Relaxed structures from a DFT study of these cases:
- an O vacancy with added 2 H near the interface of amorphous HfO2 on amorphous In3GaZn2O8
- an O vacancy near the interface of amorphous HfO2 on amorphous In3GaZn2O8

They can include metastable forms and reference structures, such as a clean host or a free molecule. Learned potentials proposed many of the starting structures, and made any amorphous part.

A periodic cell (Ga10H2Hf40In30O159Zn20), relaxed in r2SCAN:
261
Lattice="11 0 0 0 11 0 0 0 26.6804" pbc="T T T"
O 4.44 5.59 0.29
In 1.847 9.166 0.281
O 4.082 0.16 0.527
O 3.633 8.207 0.61
Ga 0.866 4.107 0.72
In 9.614 1.917 0.947
O 10.507 5.455 0.889
Zn 4.843 1.865 1.091
O 0.433 7.815 1.122
O 6.841 9.917 1.146
O 6.993 5.47 1.546
Zn 6.911 7.611 1.53
O 8.849 7.515 1.555
In 9.904 9.392 1.763
O 0.879 10.293 1.771
O 0.525 2.682 1.914
O 1.987 5.09 1.918
In 3.77 6.494 2.041
In 4.767 9.667 1.97
O 6.392 2.247 2.312
O 9.208 0.3 2.364
Zn 7.241 0.358 2.4
In 1.776 1.049 2.432
Zn 5.96 4.111 2.41
In 8.902 5.353 2.351
Ga 0.805 6.482 2.403
O 3.522 2.251 2.528
O 9.076 3.244 2.73
O 5.367 7.736 2.745
O 2.227 7.368 3.205
O 3.127 10.462 3.178
Zn 3.036 3.922 3.376
O 4.66 5.064 3.442
O 10.569 5.931 3.647
O 5.785 10.765 3.592
Zn 4.319 0.976 3.909
Zn 7.687 2.471 3.904
O 10.432 9.104 3.891
In 1.661 9.184 3.927
In 10.934 3.539 4.005
O 0.639 1.389 4.281
O 7.948 5.697 4.257
In 9.959 0.113 4.552
In 5.786 6.632 4.654
In 9.275 7.439 4.69
O 1.832 3.994 4.844
O 7.298 8.163 4.8
O 8.022 0.735 4.881
In 6.643 9.97 5.386
O 3.494 1.452 5.522
O 7.015 3.132 5.612
O 9.763 3.727 5.686
O 3.894 6.927 5.764
Ga 8.066 4.695 5.858
O 1.91 9.108 5.976
In 1.53 1.386 6.27
In 2.607 5.309 6.277
O 6.308 5.519 6.343
O 4.767 9.753 6.436
O 10.741 0.107 6.544
O 9.863 8.044 6.577
Ga 3.472 8.432 6.723
Zn 5.471 3.614 6.844
Ga 4.242 0.476 6.915
In 7.638 1.5 6.912
Zn 0.319 9.221 7.046
O 7.537 10.425 7.22
O 5.582 1.605 7.422
O 3.799 4.216 7.524
O 8.764 5.395 7.473
O 0.981 5.629 7.482
In 10.534 4.07 7.706
O 2.703 0.421 7.893
Ga 9.101 7.145 7.947
O 0.832 2.384 7.979
O 9.059 2.364 8.099
Zn 6.448 6.052 8.156
O 3.028 8.104 8.527
In 10.301 0.614 8.581
O 6.35 4.062 8.779
O 7.5 7.643 8.752
O 0.536 9.787 8.929
Zn 1.377 6.717 9.037
In 7.035 9.77 9.116
O 10.355 7.068 9.295
Zn 5.422 1.361 9.431
Zn 2.095 2.082 9.42
In 2.645 9.99 9.492
In 4.35 4.46 9.562
O 4.918 10.435 9.611
O 7.28 1.169 9.74
In 8.014 3.366 9.771
O 10.029 4.289 9.825
O 5.338 6.394 9.768
O 9.08 10.056 9.759
O 3.989 2.467 9.929
O 2.677 5.654 10.203
Ga 10.512 8.814 10.301
O 10.442 1.257 10.528
In 3.75 7.391 10.642
O 2.3 0.553 10.783
Ga 9.774 5.952 10.802
O 1.261 7.895 10.77
In 6.983 7.109 11.025
O 1.64 3.035 11.211
O 7.977 5.299 11.171
O 6.584 9.129 11.155
In 8.558 0.594 11.277
O 9.136 7.699 11.364
In 10.603 3.087 11.629
O 3.468 9.176 11.597
Ga 5.092 10.158 11.578
O 8.49 2.723 11.783
Zn 0.748 0.406 11.865
In 3.556 1.969 11.981
O 4.032 4.097 12.119
In 2.041 4.877 12.084
O 10.826 9.706 12.1
O 10.863 5.291 12.189
O 5.416 0.909 12.257
O 5.255 6.831 12.469
In 1.369 8.352 12.806
Zn 8.074 4.273 12.898
O 8.059 10.706 13.045
In 9.129 8.814 13.138
O 10.778 1.516 13.162
Ga 4.987 5.169 13.219
O 2.272 6.497 13.45
O 2.584 1.007 13.597
O 5.165 9.861 13.668
O 6.401 4.15 13.752
O 1.192 3.911 13.948
Zn 5.803 8.038 13.943
O 10.684 7.583 13.954
O 7.666 7.7 14.037
Hf 6.352 0.399 14.202
O 9.244 4.656 14.387
Hf 0.061 5.658 14.379
Zn 3.358 10.38 14.357
Zn 9.745 0.712 14.668
Hf 1.147 2.052 14.683
O 2.239 8.776 14.731
O 4.338 5.307 14.986
O 5.202 1.932 15.05
O 8.071 0.346 15.414
Hf 3.119 6.944 15.375
O 0.444 10.935 15.375
Zn 8.304 6.722 15.513
O 10.377 2.403 15.68
Hf 5.831 3.882 15.71
O 4.879 7.974 15.665
O 1.512 5.837 15.938
O 2.442 2.407 16.218
O 5.815 10.754 16.165
O 7.499 2.767 16.328
O 7.005 5.408 16.336
O 10.014 5.976 16.267
O 3.077 10.746 16.316
Hf 9.235 3.897 16.365
Hf 1.33 9.727 16.621
Hf 4.335 1.223 16.808
O 7.638 7.92 17.038
Hf 5.808 8.925 17.184
Hf 7.789 0.884 17.31
O 4.702 3.383 17.312
O 2.516 7.811 17.327
O 10.795 8.28 17.392
O 0.088 4.066 17.591
Hf 0.615 6.406 17.678
O 9.497 10.629 17.683
Hf 1.958 3.284 17.913
O 8.599 4.585 18.197
O 5.94 1.253 18.288
O 9.18 1.986 18.34
Hf 7.059 5.981 18.306
Hf 9.026 8.757 18.342
O 5.293 7.344 18.384
O 4.492 9.861 18.544
O 7.229 10.004 18.5
O 1.271 10.612 18.468
O 3.337 1.867 18.643
O 2.178 5.14 18.713
O 0.826 2.075 19.12
Hf 3.554 8.097 19.247
Hf 10.453 0.492 19.263
O 5.978 4.781 19.342
Hf 5.227 2.966 19.392
Hf 10.008 3.607 19.397
O 10.651 5.823 19.486
O 8.342 7.104 19.452
O 1.437 7.662 19.714
Hf 2.519 0.557 19.998
Hf 5.976 10.722 20.047
O 9.935 9.397 20.101
O 6.765 2.341 20.531
Hf 1.525 5.734 20.613
O 3.622 6.597 20.626
O 4.502 0.986 20.68
O 8.696 4.396 20.73
O 2.778 9.603 20.703
O 9.778 1.882 20.795
O 0.673 0.091 20.966
O 0.482 3.972 20.969
O 5.255 9.075 20.95
O 4.217 3.64 21.054
Hf 9.318 6.244 21.09
Hf 0.757 9.002 21.207
O 7.508 10.707 21.307
O 2.298 1.858 21.596
O 0.11 6.899 21.889
Hf 0.361 2.128 21.989
Hf 7.493 3.365 22.003
O 8.093 7.568 21.99
Hf 4.399 5.413 22.104
O 6.412 5.093 22.289
O 2.282 5.557 22.484
Hf 4.026 9.042 22.529
Hf 8.414 9.487 22.476
Hf 4.077 2.089 22.565
O 2.053 8.456 22.812
O 10.397 9.338 22.857
O 8.799 5.299 23.046
O 4.233 10.988 23.061
O 4.976 7.24 23.168
O 6.039 2.347 23.258
O 3.992 4.002 23.547
O 0.407 0.774 23.585
O 8.57 2.567 23.608
Hf 7.189 6.583 23.631
O 0.263 3.275 23.712
Hf 1.354 6.766 23.791
H 8.839 0.806 23.861
O 7.302 8.701 24.014
O 8.726 10.878 24.182
O 3.083 1.797 24.46
Hf 9.59 4.218 24.605
O 4.055 9.076 24.714
Hf 10.821 10.194 24.743
O 5.767 5.633 24.891
O 10.929 5.817 24.884
Hf 6.93 2.13 25.031
O 2.874 6.208 24.988
Hf 3.918 0.043 25.147
Hf 1.03 1.978 25.137
O 0.583 8.275 25.235
O 6.107 0.236 25.286
O 8.417 6.354 25.373
O 1.886 10.641 25.444
Hf 3.886 4.249 25.509
Hf 4.565 7.282 25.52
O 7.97 3.704 25.792
Hf 7.328 9.698 25.834
O 10.736 0.72 26.146
O 5.301 2.853 26.089
O 10.608 3.233 26.173
O 2.187 3.463 26.237
O 9.36 9.217 26.17
Hf 10.087 7.106 26.291
O 6.306 7.991 26.298
Zn 6.941 5.245 26.368
H 8.106 1.26 26.605

A periodic cell (Ga10H2Hf40In30O159Zn20), relaxed in r2SCAN:
261
Lattice="11 0 0 0 11 0 0 0 26.6804" pbc="T T T"
O 4.374 5.659 0.283
In 1.778 9.116 0.297
O 4.142 0.197 0.491
O 3.601 8.236 0.636
Ga 0.828 4.081 0.744
O 10.494 5.425 0.921
In 9.592 1.877 0.985
Zn 4.848 1.911 1.102
O 6.749 10.124 1.052
O 0.392 7.774 1.171
O 7.009 5.234 1.406
Zn 6.844 7.271 1.441
O 8.783 7.437 1.589
In 9.864 9.324 1.825
O 0.832 10.269 1.779
O 0.497 2.636 1.909
In 4.803 9.624 1.933
O 1.956 5.049 1.957
In 3.724 6.486 2.06
In 8.875 5.289 2.348
O 9.177 0.249 2.391
In 1.761 1.014 2.439
Ga 0.774 6.439 2.446
Zn 7.219 0.364 2.462
O 3.491 2.216 2.545
O 6.323 2.198 2.481
Zn 5.942 4.071 2.507
O 5.395 7.664 2.713
O 9.065 3.19 2.754
O 3.136 10.418 3.118
O 2.195 7.329 3.247
Zn 3.013 3.882 3.396
O 4.624 5.051 3.462
O 5.784 10.665 3.618
O 10.532 5.876 3.677
Zn 4.342 0.932 3.879
O 10.422 9.06 3.922
In 1.666 9.173 3.928
Zn 7.697 2.447 3.966
In 10.923 3.505 4.025
O 7.884 5.638 4.225
O 0.626 1.36 4.285
In 9.952 0.077 4.574
In 5.76 6.61 4.668
In 9.253 7.391 4.706
O 8.016 0.701 4.92
O 1.821 3.937 4.884
O 7.284 8.104 4.877
In 6.647 9.93 5.419
O 3.496 1.388 5.498
O 7.008 3.105 5.66
O 9.738 3.708 5.693
O 3.876 6.905 5.774
Ga 8.042 4.679 5.866
O 1.915 9.107 5.978
In 1.537 1.383 6.266
In 2.6 5.281 6.293
O 6.292 5.498 6.357
O 4.772 9.72 6.466
O 10.746 0.097 6.555
O 9.863 8.03 6.581
Ga 3.464 8.413 6.733
Ga 4.237 0.447 6.913
Zn 5.462 3.589 6.873
In 7.631 1.473 6.952
Zn 0.318 9.207 7.046
O 7.54 10.399 7.247
O 5.57 1.577 7.435
O 3.79 4.193 7.546
O 8.759 5.392 7.466
O 0.972 5.615 7.489
In 10.523 4.057 7.709
O 2.702 0.416 7.898
O 0.833 2.377 7.976
Ga 9.1 7.138 7.955
O 9.061 2.351 8.117
Zn 6.45 6.039 8.167
O 3.023 8.092 8.536
In 10.312 0.605 8.588
O 6.351 4.049 8.794
O 7.502 7.627 8.768
O 0.536 9.775 8.93
Zn 1.373 6.705 9.044
In 7.035 9.75 9.138
O 10.355 7.057 9.301
Zn 5.418 1.337 9.441
Zn 2.101 2.076 9.415
In 2.643 9.982 9.496
In 4.353 4.451 9.584
O 4.914 10.415 9.63
O 7.279 1.159 9.75
In 8.013 3.354 9.79
O 10.025 4.28 9.83
O 5.34 6.386 9.778
O 9.083 10.048 9.772
O 3.993 2.455 9.931
O 2.678 5.651 10.207
Ga 10.515 8.804 10.306
O 10.445 1.251 10.535
In 3.752 7.388 10.646
O 2.301 0.546 10.783
Ga 9.776 5.943 10.81
O 1.262 7.89 10.772
In 6.987 7.097 11.04
O 1.649 3.033 11.21
O 7.98 5.287 11.184
O 6.586 9.118 11.17
In 8.564 0.583 11.287
O 9.139 7.689 11.371
In 10.611 3.081 11.633
O 3.464 9.166 11.615
Ga 5.093 10.147 11.597
O 8.495 2.711 11.8
Zn 0.752 0.399 11.867
In 3.561 1.965 11.977
O 4.049 4.098 12.107
In 2.049 4.874 12.088
O 10.831 9.702 12.102
O 10.868 5.28 12.193
O 5.422 0.908 12.261
O 5.259 6.835 12.476
In 1.383 8.355 12.805
Zn 8.088 4.266 12.915
In 9.139 8.806 13.144
O 8.065 10.692 13.056
O 10.798 1.514 13.166
Ga 4.993 5.17 13.218
O 2.276 6.498 13.451
O 2.606 1.003 13.595
O 5.181 9.858 13.669
O 6.411 4.166 13.767
O 1.22 3.915 13.949
O 10.7 7.582 13.952
O 7.68 7.686 14.04
Zn 5.82 8.036 13.953
Hf 6.362 0.411 14.201
O 9.261 4.653 14.399
Hf 0.081 5.662 14.382
Zn 3.376 10.375 14.353
Zn 9.776 0.715 14.685
Hf 1.175 2.055 14.68
O 2.253 8.78 14.73
O 4.339 5.317 14.98
O 5.223 1.948 15.065
O 8.08 0.42 15.406
Hf 3.132 6.959 15.379
O 0.469 10.936 15.383
Zn 8.319 6.723 15.528
O 10.421 2.415 15.678
Hf 5.835 3.914 15.723
O 4.894 7.98 15.675
O 1.539 5.838 15.944
O 2.471 2.395 16.215
O 5.838 10.757 16.157
O 7.505 2.819 16.345
O 10.04 5.991 16.26
O 3.11 10.741 16.31
Hf 9.273 3.896 16.375
O 6.974 5.46 16.354
Hf 1.363 9.735 16.635
Hf 4.344 1.23 16.804
O 7.659 7.956 17.034
Hf 5.825 8.939 17.182
Hf 7.803 0.933 17.308
O 4.675 3.426 17.317
O 2.526 7.825 17.332
O 10.817 8.306 17.389
O 0.139 4.105 17.586
Hf 0.646 6.435 17.676
O 9.498 10.671 17.661
Hf 2.018 3.325 17.895
O 8.638 4.644 18.181
O 5.939 1.274 18.269
O 9.242 2.059 18.252
Hf 7.08 6.01 18.319
Hf 9.048 8.8 18.334
O 5.316 7.369 18.403
O 4.513 9.886 18.541
O 7.247 10.039 18.524
O 1.306 10.653 18.47
O 3.368 1.891 18.657
O 2.205 5.17 18.737
O 0.892 2.126 19.11
Hf 10.497 0.545 19.213
Hf 3.596 8.132 19.299
Hf 5.235 2.982 19.378
Hf 10.057 3.661 19.381
O 6.011 4.788 19.35
O 10.686 5.872 19.49
O 8.35 7.164 19.462
O 1.481 7.709 19.745
Hf 2.522 0.626 20.037
O 9.995 9.451 20.05
Hf 5.958 10.716 20.041
O 6.817 2.341 20.445
Hf 1.543 5.769 20.627
O 3.644 6.595 20.647
O 4.517 1.003 20.707
O 9.808 1.921 20.687
O 8.716 4.475 20.681
O 2.767 9.67 20.732
O 5.191 9.05 20.915
O 0.663 0.158 20.974
O 0.481 4.001 20.996
O 4.29 3.633 21.093
Hf 9.332 6.323 21.093
Hf 0.748 9.06 21.205
O 7.397 10.693 21.418
O 2.307 1.881 21.684
Hf 7.506 3.421 21.883
O 0.129 6.96 21.895
Hf 0.31 2.145 22.012
O 8.11 7.62 22.041
Hf 4.41 5.429 22.147
O 6.435 5.12 22.309
O 2.293 5.58 22.507
Hf 4.125 2.104 22.602
Hf 4.012 9.042 22.552
Hf 8.345 9.525 22.604
O 2.041 8.52 22.834
O 10.343 9.407 22.865
O 8.866 5.363 23.001
O 4.327 10.99 23.124
O 6.225 2.244 23.216
O 8.894 2.589 23.222
O 4.921 7.247 23.185
O 0.376 0.799 23.617
O 4.067 3.975 23.576
O 0.395 3.329 23.735
Hf 7.231 6.545 23.692
Hf 1.368 6.819 23.801
O 7.195 8.656 24.069
H 5.882 10.954 24.095
O 8.599 10.862 24.343
O 3.081 1.812 24.495
Hf 9.698 4.272 24.502
Hf 7.599 1.755 24.573
O 4.004 9.078 24.739
Hf 10.71 10.238 24.757
O 5.791 5.663 24.921
O 10.989 5.829 24.915
O 6.081 0.164 25.039
O 2.86 6.242 24.994
Hf 3.765 0.031 25.212
Hf 1.007 1.992 25.165
O 0.528 8.312 25.25
O 7.993 3.531 25.394
O 8.463 6.294 25.363
Hf 3.837 4.241 25.545
Hf 4.572 7.273 25.53
O 1.804 10.669 25.505
Hf 7.371 9.624 25.904
O 10.659 0.741 26.158
O 10.553 3.244 26.162
O 5.262 3.07 26.308
O 2.146 3.451 26.269
Zn 6.675 4.598 26.315
Hf 10.061 7.06 26.317
O 9.339 9.158 26.265
O 6.286 7.991 26.385
H 8.032 1.309 26.619

A periodic cell (Ga10H2Hf40In30O159Zn20), relaxed in r2SCAN:
261
Lattice="11 0 0 0 11 0 0 0 26.6804" pbc="T T T"
O 4.328 5.739 0.32
In 1.715 9.222 0.263
O 4.942 0.04 0.509
Ga 0.838 4.087 0.729
O 3.481 8.255 0.698
H 8.162 2.969 0.864
O 10.48 5.384 0.938
In 9.566 1.957 0.96
Zn 4.992 1.867 1.126
O 0.393 7.757 1.092
O 7.013 5.276 1.414
Zn 6.871 7.312 1.397
O 7.388 9.805 1.366
O 8.812 7.362 1.578
In 9.565 9.416 1.758
O 0.5 2.618 1.872
In 4.843 9.509 1.933
O 0.651 10.202 1.864
In 1.79 0.965 1.988
O 1.925 5.049 1.984
In 3.646 6.506 2.101
O 9.202 0.435 2.445
O 3.484 2.158 2.419
Zn 5.908 4.089 2.402
In 8.872 5.218 2.382
Ga 0.713 6.454 2.398
Zn 7.2 0.406 2.458
O 6.307 2.224 2.636
O 5.385 7.608 2.73
O 3.077 10.414 2.895
O 9.18 3.259 3.097
Zn 3.021 3.813 3.299
O 2.1 7.358 3.263
O 4.604 5.019 3.438
O 5.726 10.651 3.564
O 10.495 5.966 3.677
In 1.496 9.255 3.693
Zn 4.199 0.85 3.81
O 10.227 9.126 3.872
Zn 7.687 2.486 4.04
In 0.001 3.454 4.103
O 0.677 1.308 4.253
O 7.879 5.644 4.28
In 9.916 0.175 4.487
In 5.769 6.573 4.653
In 9.216 7.406 4.661
O 1.883 3.971 4.816
O 7.957 0.684 4.937
O 7.258 8.115 4.851
In 6.607 9.938 5.361
O 3.473 1.343 5.474
O 3.823 6.928 5.652
O 1.822 9.305 5.748
O 7.072 3.119 5.77
O 9.832 3.771 5.778
Ga 8.098 4.688 5.918
In 1.518 1.167 6.228
In 2.616 5.291 6.252
O 4.719 9.719 6.349
O 6.29 5.532 6.381
O 10.63 0.064 6.5
Ga 3.333 8.477 6.514
O 9.872 7.94 6.556
Ga 4.233 0.429 6.895
Zn 5.492 3.606 6.903
In 7.618 1.423 6.997
Zn 0.285 9.188 6.96
O 7.458 10.352 7.223
O 5.547 1.57 7.419
O 3.811 4.235 7.525
O 1.017 5.565 7.497
O 8.744 5.337 7.559
In 10.585 4.017 7.74
O 2.708 0.311 7.89
O 0.844 2.267 7.929
Ga 9.12 7.085 7.961
O 9.068 2.325 8.12
Zn 6.373 6.068 8.194
O 2.843 8.101 8.256
In 10.317 0.591 8.563
O 6.314 4.076 8.828
O 7.513 7.593 8.771
O 0.485 9.768 8.842
Zn 1.468 6.754 8.985
In 7.01 9.702 9.12
Zn 2.127 1.94 9.35
O 10.401 7.037 9.295
Zn 5.396 1.31 9.427
In 2.63 9.803 9.507
In 4.303 4.468 9.578
O 4.939 10.377 9.608
O 7.263 1.169 9.705
O 9.052 10.032 9.739
In 8.008 3.366 9.758
O 10.052 4.247 9.829
O 5.27 6.433 9.836
O 3.973 2.445 9.888
O 2.642 5.662 10.243
Ga 10.506 8.809 10.253
O 10.434 1.206 10.522
O 2.31 0.454 10.731
O 1.337 8.038 10.692
Ga 9.798 5.921 10.79
In 7.01 7.077 11.007
In 3.763 7.208 11.108
O 1.65 2.964 11.196
O 8.002 5.266 11.167
O 6.632 9.104 11.185
In 8.533 0.564 11.25
O 9.159 7.669 11.344
In 10.602 3.034 11.603
O 3.526 9.158 11.63
Ga 5.131 10.132 11.575
Zn 0.766 0.385 11.842
O 8.485 2.691 11.763
In 3.554 1.922 11.929
O 4.059 4.08 12.078
In 2.029 4.795 12.107
O 10.81 9.695 12.076
O 5.427 0.895 12.235
O 10.871 5.253 12.184
O 5.396 6.77 12.544
In 1.357 8.358 12.777
Zn 8.048 4.219 12.894
O 8.079 10.702 13.046
O 10.812 1.502 13.147
In 9.141 8.801 13.111
O 2.586 6.596 13.188
Ga 4.988 5.105 13.252
O 2.602 0.983 13.558
O 5.212 9.854 13.676
O 6.397 4.094 13.791
O 10.725 7.517 13.878
O 1.228 3.928 13.954
Zn 5.88 8.049 13.986
O 7.73 7.695 14.065
Hf 6.363 0.423 14.209
Zn 3.384 10.362 14.323
O 9.203 4.595 14.397
Hf 10.982 5.6 14.374
Zn 9.778 0.704 14.668
Hf 1.18 2.029 14.675
O 2.244 8.767 14.678
O 4.311 5.289 14.987
O 5.197 1.928 15.082
Hf 3.147 6.985 15.337
O 8.078 0.442 15.393
O 0.48 10.93 15.368
O 10.431 2.414 15.646
Zn 8.29 6.703 15.559
O 4.904 7.971 15.67
Hf 5.809 3.895 15.759
O 1.498 5.912 15.825
O 2.469 2.363 16.205
O 10.005 5.954 16.246
O 5.858 10.755 16.167
O 3.121 10.706 16.279
O 7.474 2.808 16.363
Hf 9.256 3.853 16.403
O 6.934 5.456 16.367
Hf 1.368 9.722 16.643
Hf 4.338 1.194 16.828
O 7.645 7.945 17.032
Hf 5.819 8.935 17.196
Hf 7.788 0.92 17.31
O 4.634 3.42 17.337
O 2.521 7.818 17.284
O 10.813 8.286 17.359
O 0.161 4.11 17.558
Hf 0.663 6.416 17.648
O 9.481 10.674 17.639
Hf 2.045 3.315 17.886
O 9.259 2.081 18.191
O 8.636 4.646 18.184
O 5.933 1.27 18.286
Hf 7.078 6.011 18.333
Hf 9.05 8.798 18.314
O 5.316 7.379 18.42
O 4.5 9.894 18.525
O 7.234 10.028 18.52
O 1.302 10.652 18.454
O 3.365 1.865 18.656
O 2.205 5.178 18.706
O 0.905 2.127 19.082
Hf 10.499 0.554 19.187
O 5.995 4.799 19.345
Hf 3.603 8.135 19.343
Hf 5.227 2.988 19.414
Hf 10.075 3.667 19.382
O 10.695 5.859 19.478
O 8.36 7.174 19.46
O 1.491 7.702 19.72
O 10.006 9.462 19.991
Hf 5.918 10.703 20.035
Hf 2.506 0.651 20.064
O 6.842 2.401 20.43
O 9.824 1.923 20.633
Hf 1.539 5.759 20.626
O 4.518 1.03 20.71
O 8.728 4.488 20.679
O 3.631 6.577 20.65
O 2.731 9.688 20.716
O 5.113 9.043 20.915
O 0.635 0.165 20.976
O 0.487 3.971 21.004
O 4.272 3.674 21.112
Hf 9.317 6.326 21.105
Hf 0.717 9.055 21.171
O 7.352 10.657 21.395
O 2.286 1.902 21.69
Hf 7.51 3.455 21.902
O 0.117 6.96 21.861
Hf 0.284 2.113 22.043
O 8.013 7.557 22.043
Hf 4.399 5.467 22.199
O 6.417 5.147 22.364
O 2.266 5.609 22.525
Hf 4.116 2.13 22.625
Hf 3.925 9.111 22.579
Hf 8.239 9.455 22.6
O 1.98 8.539 22.8
O 10.247 9.368 22.782
O 8.884 5.352 23.03
O 4.181 0.018 23.104
O 6.197 2.279 23.129
O 8.964 2.534 23.118
O 4.82 7.325 23.263
O 4.068 4.025 23.616
O 0.595 0.661 23.71
O 0.458 3.243 23.744
Hf 7.261 6.513 23.777
Hf 1.355 6.852 23.81
O 7.288 8.578 24.215
O 8.603 10.84 24.197
Hf 7.54 1.624 24.46
O 3.212 1.836 24.549
Hf 9.751 4.174 24.473
Hf 10.521 10.239 24.68
O 3.779 9.172 24.833
O 6.128 0.18 24.937
O 10.922 5.905 24.883
O 5.773 5.742 25.008
O 2.806 6.28 25.032
O 7.979 3.433 25.228
O 0.595 8.504 25.219
Hf 4.084 0.108 25.253
Hf 1.144 1.913 25.253
O 8.403 6.173 25.483
Hf 3.89 4.287 25.599
Hf 4.491 7.342 25.569
Hf 7.274 9.807 25.975
O 10.65 3.21 26.108
O 10.705 0.644 26.16
O 9.282 9.116 26.18
O 2.2 3.485 26.297
Zn 6.855 4.589 26.291
O 2.285 0.276 26.426
H 7.971 0.802 26.351
O 5.304 3.154 26.428
Hf 10.012 7.076 26.351
O 6.057 8.251 26.538
